Computed properties of Ni2CoRu3Si4 (P2/m)

This crystal was modelled from NiCo2Ge2 (Pmma; itself a constructed crystal) by replacing Ge by Si, then replacing 75% of the Co by Ru in an ordered pattern.

How was it computed?
The geometry is from r2SCAN (VASP, 450 eV cutoff) under symmetry constraints. Values from PBEsol (VASP) and the machine-learned potential MACE-MPA-0 follow a separate relaxation.

Computing times, on virtual CPUs of a shared Intel Xeon server
Method | k-points | One run
r2SCAN (VASP) | 6×8×5 | not given
r2SCAN (GPAW) | 6×8×5 | 6 min on 8 CPUs
PBEsol (VASP) | 6×8×5 | not given
MACE-MPA-0 | n/a | under 1 s on 1 CPU
One run is the wall time to compute the 10-atom cell from scratch, at fixed geometry with those k-points, plus any analysis of its bands, orbitals and charges, which differs between methods.

A machine-learned potential finds that this structure, once disturbed, distorts and gains at least 63 meV per atom. The properties listed below are for a state with no moment on Co or Ni. The density of states is a broadened average over interpolated bands, and can be 20% or more from the value at the Fermi level itself.

Where are the atoms?
The crystal is monoclinic (P2/m). Its primitive cell in POSCAR format:
Ni2CoRu3Si4
1.0
5.0298 0 -0.0446
0 3.8003 0
-0.0591 0 6.7931
Co Ru Ni Si
1 3 2 4
Direct
0.5 0 0
0 0 0
0.7408 0 0.3444
0.2592 0 0.6556
0.5 0.5 0.5
0 0.5 0.5
0.7476 0 0.6987
0.2524 0 0.3013
0.7281 0.5 0.1163
0.2719 0.5 0.8837

What does the calculation predict?
Formation energy (eV/atom): r2SCAN gives −0.345, PBEsol gives −0.421, MACE-MPA-0 gives −0.344
Volume per atom (Å³): r2SCAN gives 12.98, PBEsol gives 12.86, MACE-MPA-0 gives 13.17
Bulk modulus (GPa): MACE-MPA-0 gives 222
Density of states within 0.4 eV of E_F (states/eV per atom): r2SCAN gives 0.65, PBEsol gives 0.74

It has no band gap in r2SCAN, and the states at the Fermi level are mainly Ru d and Ni d.

What is known of its stability?
At 0 K, MACE-MPA-0 finds it unstable, with imaginary vibration at the zone centre (down to 81i cm⁻¹).